Relaxed structures from a DFT study of interstitial Mg at the perfect basal screw dislocation in GaN (P63mc)

They can include metastable forms and reference structures, such as a clean host or a free molecule. Learned potentials proposed many of the starting structures, and made any amorphous part.

The defect in the perfect supercell (Ga288MgN288, charge +1), relaxed in r2SCAN:
577
Lattice="16.5425 -15.5511 0 16.5425 15.5511 0 0 0 12.7345" pbc="T T T"
Ga 14.7 -12.959 -0.001
N 14.708 -11.011 0.002
N 20.218 -10.999 0
Ga 12.867 -10.371 0.001
N 12.871 -8.42 0.001
N 18.38 -8.411 0
N 23.89 -8.415 -0.001
Ga 9.199 -7.785 0.001
Ga 14.707 -7.774 0
Ga 20.218 -7.769 0
N 9.196 -5.829 0.001
N 14.709 -5.824 0.001
N 20.218 -5.821 0
N 25.726 -5.827 -0.001
Ga 12.873 -5.187 0.001
Ga 18.381 -5.181 0
Ga 23.888 -5.185 0
N 7.349 -3.238 0.002
N 12.87 -3.235 0.001
N 18.38 -3.23 0.001
N 23.888 -3.233 0
Ga 9.205 -2.601 0.001
Ga 14.709 -2.593 0.001
Ga 20.217 -2.591 0
Ga 25.722 -2.597 -0.001
N 3.661 -0.683 0.026
N 31.249 -0.651 0.001
N 14.707 -0.64 0.001
N 20.218 -0.638 0.001
N 25.731 -0.644 0
Ga 12.871 -0.004 0
Ga 18.381 -0.001 0.001
Ga 23.891 -0.003 0
Ga 29.396 -0.003 0.001
N 7.353 1.95 -0.001
N 12.865 1.949 0
N 29.412 1.946 0.001
N 18.38 1.954 0.001
N 23.895 1.95 0.001
Ga 14.704 2.588 0
Ga 20.218 2.589 0.001
Ga 25.733 2.585 0.001
N 9.187 4.54 0
N 14.701 4.543 0
N 20.218 4.547 0.001
N 25.737 4.539 0.001
Ga 12.86 5.173 0
Ga 18.379 5.179 0
Ga 23.899 5.173 0.002
N 12.855 7.126 -0.001
N 18.38 7.144 0.002
N 23.901 7.13 0.004
Ga 9.185 7.772 -0.001
Ga 18.378 10.35 -0.001
N 18.403 12.358 0.041
N 15.632 -13.614 1.592
Ga 17.45 -12.934 1.592
N 11.951 -11.012 1.592
N 17.462 -10.999 1.592
Ga 15.62 -10.36 1.592
Ga 21.14 -10.355 1.592
N 10.116 -8.42 1.592
N 15.625 -8.413 1.592
N 21.135 -8.411 1.592
Ga 11.954 -7.781 1.592
Ga 17.462 -7.769 1.592
Ga 22.974 -7.773 1.592
N 6.432 -5.819 1.592
N 11.953 -5.828 1.592
N 17.463 -5.821 1.592
N 22.972 -5.823 1.592
Ga 10.119 -5.193 1.592
Ga 15.626 -5.182 1.592
Ga 21.135 -5.181 1.592
Ga 26.639 -5.19 1.592
N 4.553 -3.195 1.592
N 10.113 -3.238 1.592
N 15.626 -3.231 1.592
N 21.135 -3.23 1.592
N 26.638 -3.237 1.592
Ga 6.448 -2.591 1.592
Ga 11.956 -2.596 1.592
Ga 17.463 -2.591 1.592
Ga 22.971 -2.593 1.592
Ga 28.467 -2.6 1.592
Mg 2.752 -1.62 1.592
N 0.946 -0.683 1.592
N 6.468 -0.639 1.592
N 11.951 -0.644 1.592
N 17.462 -0.638 1.592
N 22.974 -0.64 1.592
N 28.488 -0.648 1.592
Ga 10.12 -0.004 1.592
Ga 15.626 -0.002 1.592
Ga 21.136 -0.001 1.592
Ga 26.645 -0.005 1.592
Ga 32.15 -0.006 1.592
Ga 4.708 0.083 1.592
N 10.107 1.947 1.592
N 26.654 1.947 1.592
N 4.602 1.983 1.592
N 15.623 1.953 1.592
N 21.137 1.953 1.592
Ga 6.46 2.616 1.592
Ga 11.948 2.586 1.592
Ga 17.461 2.59 1.592
Ga 22.975 2.586 1.592
Ga 28.488 2.588 1.592
N 11.942 4.538 1.592
N 17.46 4.548 1.592
N 22.976 4.542 1.592
N 6.434 4.553 1.592
Ga 10.106 5.18 1.592
Ga 15.62 5.177 1.592
Ga 21.139 5.179 1.592
Ga 26.655 5.177 1.592
N 10.102 7.131 1.592
N 15.618 7.138 1.592
N 21.139 7.143 1.592
Ga 11.938 7.764 1.592
Ga 17.455 7.766 1.592
Ga 22.982 7.766 1.592
N 11.938 9.72 1.592
N 17.446 9.746 1.592
Ga 15.566 10.292 1.592
Ga 21.144 10.349 1.592
N 15.479 12.256 1.592
Ga 17.23 12.807 1.592
N 18.403 12.357 3.143
N 18.377 -13.568 3.19
Ga 14.7 -12.959 3.185
N 14.709 -11.011 3.183
N 20.218 -10.999 3.184
Ga 12.867 -10.371 3.184
Ga 18.379 -10.355 3.186
N 12.871 -8.42 3.184
N 18.38 -8.411 3.184
N 23.89 -8.415 3.185
Ga 9.199 -7.785 3.183
Ga 14.707 -7.774 3.184
Ga 20.218 -7.769 3.185
N 9.196 -5.829 3.183
N 14.709 -5.824 3.184
N 20.218 -5.821 3.184
N 25.726 -5.827 3.185
Ga 7.365 -5.198 3.186
Ga 12.873 -5.187 3.184
Ga 18.381 -5.181 3.184
Ga 23.888 -5.185 3.185
N 7.349 -3.238 3.182
N 12.87 -3.235 3.183
N 18.38 -3.23 3.184
N 23.888 -3.233 3.184
N 29.374 -3.244 3.193
Ga 9.205 -2.601 3.183
Ga 14.709 -2.593 3.184
Ga 20.217 -2.591 3.184
Ga 25.722 -2.597 3.185
N 3.661 -0.683 3.158
N 31.249 -0.651 3.184
N 9.2 -0.648 3.186
N 14.707 -0.64 3.184
N 20.218 -0.638 3.184
N 25.731 -0.644 3.184
Ga 7.381 0.003 3.196
Ga 12.871 -0.004 3.184
Ga 18.381 -0.001 3.184
Ga 23.891 -0.003 3.184
Ga 29.396 -0.003 3.183
N 7.353 1.95 3.185
N 12.865 1.949 3.184
N 29.412 1.946 3.183
N 18.38 1.954 3.183
N 23.895 1.95 3.183
Ga 3.681 2.617 3.192
Ga 9.198 2.591 3.186
Ga 14.704 2.588 3.184
Ga 20.218 2.589 3.183
Ga 25.733 2.586 3.184
N 9.187 4.54 3.185
N 14.701 4.543 3.184
N 20.218 4.547 3.183
N 25.736 4.539 3.183
Ga 7.354 5.189 3.188
Ga 12.86 5.173 3.185
Ga 18.379 5.179 3.184
Ga 23.899 5.173 3.182
N 12.855 7.126 3.185
N 18.38 7.144 3.183
N 23.901 7.13 3.18
Ga 9.185 7.772 3.185
Ga 14.69 7.751 3.192
Ga 20.221 7.765 3.186
N 14.683 9.707 3.199
N 20.224 9.744 3.192
Ga 12.842 10.352 3.19
Ga 18.378 10.35 3.185
Ga 14.642 12.951 3.217
Ga 1.78 0.084 3.279
Ga 3.791 -2.745 3.374
N 15.622 -13.601 4.777
Ga 17.447 -12.933 4.796
N 11.952 -11.013 4.775
N 17.461 -10.997 4.779
Ga 15.619 -10.361 4.777
Ga 21.139 -10.359 4.779
N 10.115 -8.422 4.774
N 15.625 -8.414 4.775
N 21.135 -8.413 4.776
Ga 11.954 -7.781 4.775
Ga 17.462 -7.771 4.777
Ga 22.973 -7.773 4.777
N 6.457 -5.846 4.78
N 11.954 -5.828 4.775
N 17.463 -5.822 4.776
N 22.972 -5.823 4.777
Ga 10.12 -5.194 4.776
Ga 15.627 -5.183 4.775
Ga 21.135 -5.182 4.776
Ga 26.639 -5.191 4.779
N 10.116 -3.239 4.774
N 15.626 -3.232 4.775
N 21.134 -3.23 4.776
N 26.637 -3.238 4.779
Ga 6.497 -2.601 4.802
Ga 11.957 -2.597 4.775
Ga 17.463 -2.591 4.775
Ga 22.971 -2.594 4.776
Ga 28.465 -2.598 4.786
N 6.432 -0.652 4.772
N 0.9 -0.64 4.803
N 11.952 -0.645 4.777
N 17.462 -0.638 4.775
N 22.974 -0.641 4.775
N 28.488 -0.646 4.776
Ga 4.603 -0.005 4.783
Ga 10.121 -0.005 4.779
Ga 15.626 -0.002 4.776
Ga 21.136 -0.002 4.775
Ga 26.645 -0.005 4.776
Ga 32.138 0.003 4.79
N 4.59 1.937 4.769
N 10.108 1.946 4.777
N 26.654 1.947 4.775
N 15.623 1.952 4.775
N 21.138 1.953 4.775
Ga 6.436 2.592 4.777
Ga 11.949 2.586 4.777
Ga 17.461 2.587 4.775
Ga 22.976 2.586 4.775
Ga 28.488 2.587 4.776
N 6.429 4.539 4.776
N 11.943 4.538 4.777
N 17.46 4.544 4.774
N 22.978 4.542 4.775
Ga 10.107 5.179 4.777
Ga 15.621 5.174 4.777
Ga 21.14 5.175 4.775
Ga 26.655 5.176 4.775
N 10.102 7.13 4.777
N 15.622 7.131 4.779
N 21.142 7.136 4.775
Ga 22.992 7.749 4.778
Ga 11.938 7.765 4.779
Ga 17.457 7.766 4.777
N 11.935 9.719 4.781
N 17.46 9.733 4.772
Ga 21.167 10.29 4.814
Ga 15.613 10.353 4.778
N 15.624 12.313 4.768
Ga 17.453 12.96 4.781
N 4.67 -3.297 4.887
N 18.38 -13.601 6.368
Ga 14.697 -12.958 6.371
N 14.707 -11.01 6.368
N 20.218 -11.011 6.366
Ga 12.867 -10.371 6.368
Ga 18.382 -10.359 6.371
N 12.871 -8.42 6.367
N 18.381 -8.412 6.368
N 23.889 -8.419 6.368
Ga 9.201 -7.789 6.369
Ga 14.707 -7.775 6.368
Ga 20.218 -7.771 6.369
N 9.205 -5.834 6.37
N 14.71 -5.825 6.367
N 20.217 -5.822 6.368
N 25.725 -5.829 6.37
Ga 7.375 -5.203 6.374
Ga 12.874 -5.188 6.367
Ga 18.381 -5.181 6.368
Ga 23.888 -5.186 6.369
N 7.384 -3.247 6.382
N 12.873 -3.235 6.365
N 18.38 -3.23 6.367
N 23.887 -3.234 6.369
N 29.405 -3.239 6.367
Ga 3.676 -2.601 6.411
Ga 9.219 -2.599 6.374
Ga 14.711 -2.594 6.366
Ga 20.216 -2.591 6.367
Ga 25.721 -2.597 6.371
N 3.674 -0.651 6.363
N 9.192 -0.646 6.367
N 14.707 -0.641 6.367
N 20.218 -0.639 6.367
N 25.73 -0.644 6.367
N 31.238 -0.649 6.372
Ga 1.835 0.004 6.388
Ga 7.361 -0.003 6.372
Ga 12.872 -0.004 6.368
Ga 18.381 -0.002 6.367
Ga 23.891 -0.004 6.367
Ga 29.396 -0.005 6.37
N 7.349 1.945 6.367
N 12.865 1.948 6.368
N 23.896 1.949 6.366
N 29.408 1.946 6.368
N 18.38 1.952 6.367
Ga 3.676 2.594 6.369
Ga 9.192 2.588 6.368
Ga 14.704 2.586 6.368
Ga 20.218 2.586 6.367
Ga 25.733 2.584 6.367
N 9.186 4.538 6.368
N 14.701 4.54 6.368
N 20.218 4.542 6.366
N 25.738 4.537 6.367
Ga 7.351 5.182 6.369
Ga 12.863 5.176 6.368
Ga 18.378 5.172 6.368
Ga 23.9 5.169 6.369
N 12.862 7.13 6.368
N 18.376 7.13 6.367
N 23.904 7.124 6.37
Ga 20.216 7.746 6.375
Ga 9.184 7.77 6.369
Ga 14.697 7.765 6.369
N 14.7 9.722 6.368
N 20.213 9.703 6.381
Ga 12.856 10.357 6.369
Ga 18.38 10.35 6.371
N 18.385 12.312 6.36
Ga 14.694 12.949 6.372
N 15.624 -13.604 7.959
Ga 17.457 -12.953 7.959
N 11.952 -11.013 7.959
N 17.463 -11.007 7.959
Ga 15.623 -10.365 7.959
Ga 21.138 -10.366 7.959
N 10.118 -8.424 7.959
N 15.626 -8.416 7.959
N 21.134 -8.418 7.959
Ga 11.955 -7.782 7.959
Ga 17.462 -7.771 7.959
Ga 22.972 -7.777 7.959
N 6.441 -5.837 7.959
N 11.959 -5.83 7.959
N 17.463 -5.822 7.959
N 22.97 -5.826 7.96
Ga 10.127 -5.195 7.959
Ga 15.627 -5.184 7.959
Ga 21.134 -5.182 7.959
Ga 26.644 -5.19 7.959
N 4.612 -3.251 7.959
N 10.131 -3.241 7.959
N 15.626 -3.232 7.959
N 21.133 -3.231 7.959
N 26.647 -3.237 7.959
Ga 6.454 -2.605 7.959
Ga 11.965 -2.596 7.959
Ga 17.463 -2.592 7.959
Ga 22.969 -2.593 7.959
Ga 28.481 -2.6 7.959
N 0.914 -0.651 7.96
N 6.434 -0.652 7.959
N 11.95 -0.644 7.959
N 17.463 -0.639 7.959
N 22.974 -0.64 7.959
N 28.484 -0.648 7.959
Ga 4.605 -0.001 7.959
Ga 10.116 -0.004 7.959
Ga 15.626 -0.003 7.959
Ga 21.136 -0.002 7.959
Ga 26.644 -0.006 7.959
Ga 32.156 -0.002 7.959
N 4.594 1.945 7.959
N 10.107 1.947 7.959
N 26.652 1.946 7.959
N 15.623 1.95 7.959
N 21.137 1.952 7.959
Ga 6.435 2.591 7.959
Ga 11.948 2.587 7.959
Ga 17.461 2.586 7.959
Ga 22.977 2.582 7.959
Ga 28.486 2.587 7.959
N 6.43 4.539 7.959
N 11.943 4.539 7.96
N 17.459 4.541 7.96
N 22.979 4.535 7.959
Ga 10.106 5.178 7.959
Ga 15.62 5.175 7.959
Ga 21.142 5.166 7.959
Ga 26.656 5.174 7.959
N 10.104 7.13 7.959
N 15.62 7.132 7.959
N 21.144 7.121 7.959
Ga 11.941 7.767 7.959
Ga 17.456 7.763 7.959
Ga 22.984 7.756 7.959
N 11.941 9.721 7.96
N 17.458 9.723 7.96
Ga 21.148 10.341 7.959
Ga 15.616 10.354 7.96
N 15.623 12.311 7.959
Ga 17.452 12.947 7.959
Ga 14.697 -12.958 9.547
Ga 18.382 -10.359 9.548
N 9.205 -5.834 9.549
N 25.725 -5.829 9.549
Ga 7.375 -5.204 9.544
Ga 23.888 -5.186 9.55
N 7.384 -3.247 9.537
N 23.887 -3.234 9.55
Ga 3.676 -2.601 9.507
Ga 9.219 -2.599 9.545
Ga 25.722 -2.596 9.548
N 31.238 -0.649 9.547
Ga 1.835 0.004 9.531
Ga 7.361 -0.003 9.547
Ga 29.396 -0.005 9.548
Ga 3.676 2.594 9.549
N 23.904 7.124 9.548
Ga 20.217 7.746 9.544
Ga 9.184 7.77 9.55
Ga 14.697 7.765 9.55
N 20.213 9.703 9.538
Ga 18.38 10.35 9.548
Ga 14.695 12.949 9.547
N 18.38 -13.601 9.55
N 14.707 -11.01 9.551
N 20.218 -11.011 9.553
Ga 12.867 -10.371 9.551
N 12.871 -8.42 9.552
N 18.381 -8.412 9.55
N 23.889 -8.419 9.551
Ga 9.201 -7.789 9.55
Ga 14.707 -7.775 9.551
Ga 20.218 -7.771 9.55
N 14.71 -5.825 9.552
N 20.217 -5.822 9.551
Ga 12.874 -5.188 9.552
Ga 18.381 -5.181 9.551
N 12.873 -3.236 9.553
N 18.38 -3.23 9.551
N 29.405 -3.239 9.552
Ga 14.711 -2.594 9.552
Ga 20.216 -2.591 9.551
N 3.674 -0.651 9.555
N 9.192 -0.646 9.551
N 14.707 -0.641 9.551
N 20.218 -0.639 9.552
N 25.73 -0.644 9.552
Ga 12.872 -0.004 9.55
Ga 18.381 -0.002 9.552
Ga 23.891 -0.004 9.552
N 7.349 1.945 9.552
N 12.865 1.948 9.55
N 23.896 1.949 9.552
N 29.408 1.946 9.551
N 18.38 1.952 9.552
Ga 9.192 2.588 9.551
Ga 14.704 2.586 9.551
Ga 20.218 2.586 9.552
Ga 25.733 2.584 9.551
N 9.186 4.538 9.551
N 14.701 4.54 9.551
N 20.218 4.542 9.553
N 25.738 4.537 9.552
Ga 7.351 5.182 9.55
Ga 12.863 5.176 9.551
Ga 18.378 5.172 9.551
Ga 23.9 5.169 9.55
N 12.862 7.13 9.551
N 18.376 7.13 9.552
N 14.7 9.722 9.551
Ga 12.856 10.357 9.55
N 18.385 12.312 9.558
N 4.67 -3.297 11.031
N 15.622 -13.601 11.142
Ga 17.447 -12.933 11.122
N 11.952 -11.013 11.144
N 17.461 -10.997 11.14
Ga 15.619 -10.361 11.142
Ga 21.139 -10.359 11.139
N 10.115 -8.422 11.144
N 15.625 -8.414 11.143
N 21.135 -8.413 11.142
Ga 11.954 -7.781 11.143
Ga 17.462 -7.771 11.142
Ga 22.973 -7.773 11.142
N 6.457 -5.846 11.138
N 11.954 -5.828 11.144
N 17.463 -5.822 11.143
N 22.972 -5.823 11.142
Ga 10.12 -5.194 11.143
Ga 15.627 -5.183 11.143
Ga 21.135 -5.182 11.143
Ga 26.639 -5.191 11.14
N 10.116 -3.239 11.145
N 15.626 -3.232 11.144
N 21.134 -3.23 11.143
N 26.637 -3.238 11.139
Ga 6.497 -2.601 11.116
Ga 11.957 -2.597 11.144
Ga 17.463 -2.591 11.143
Ga 22.971 -2.594 11.142
Ga 28.465 -2.598 11.133
N 6.432 -0.652 11.147
N 0.9 -0.64 11.116
N 11.952 -0.645 11.142
N 17.462 -0.638 11.144
N 22.974 -0.641 11.143
N 28.488 -0.646 11.143
Ga 4.603 -0.005 11.136
Ga 10.121 -0.005 11.139
Ga 15.626 -0.002 11.143
Ga 21.136 -0.002 11.143
Ga 26.645 -0.005 11.143
Ga 32.138 0.003 11.129
N 4.59 1.937 11.149
N 10.108 1.946 11.142
N 26.654 1.947 11.144
N 15.623 1.952 11.143
N 21.138 1.953 11.144
Ga 6.436 2.592 11.141
Ga 11.949 2.586 11.142
Ga 17.461 2.587 11.144
Ga 22.976 2.586 11.143
Ga 28.488 2.587 11.143
N 6.429 4.539 11.143
N 11.943 4.538 11.142
N 17.46 4.544 11.145
N 22.978 4.542 11.144
Ga 10.107 5.179 11.141
Ga 15.621 5.174 11.141
Ga 21.14 5.174 11.143
Ga 26.655 5.176 11.143
N 10.102 7.13 11.142
N 15.622 7.131 11.14
N 21.142 7.136 11.143
Ga 22.992 7.749 11.141
Ga 11.938 7.765 11.14
Ga 17.457 7.766 11.142
N 11.935 9.719 11.138
N 17.46 9.733 11.147
Ga 21.167 10.29 11.105
Ga 15.613 10.353 11.141
Ga 17.453 12.96 11.138
N 15.624 12.314 11.15
Ga 3.792 -2.745 12.544
Ga 1.78 0.084 12.64
N 18.377 -13.567 12.728
Ga 18.379 -10.355 12.733
Ga 7.365 -5.198 12.733
N 29.374 -3.244 12.726
N 9.2 -0.648 12.732
Ga 7.381 0.003 12.722
Ga 3.681 2.617 12.726
Ga 9.198 2.591 12.733
Ga 7.354 5.188 12.731
Ga 14.69 7.751 12.727
Ga 20.221 7.765 12.733
N 14.683 9.707 12.72
N 20.224 9.744 12.726
Ga 12.842 10.352 12.729
Ga 14.642 12.951 12.701
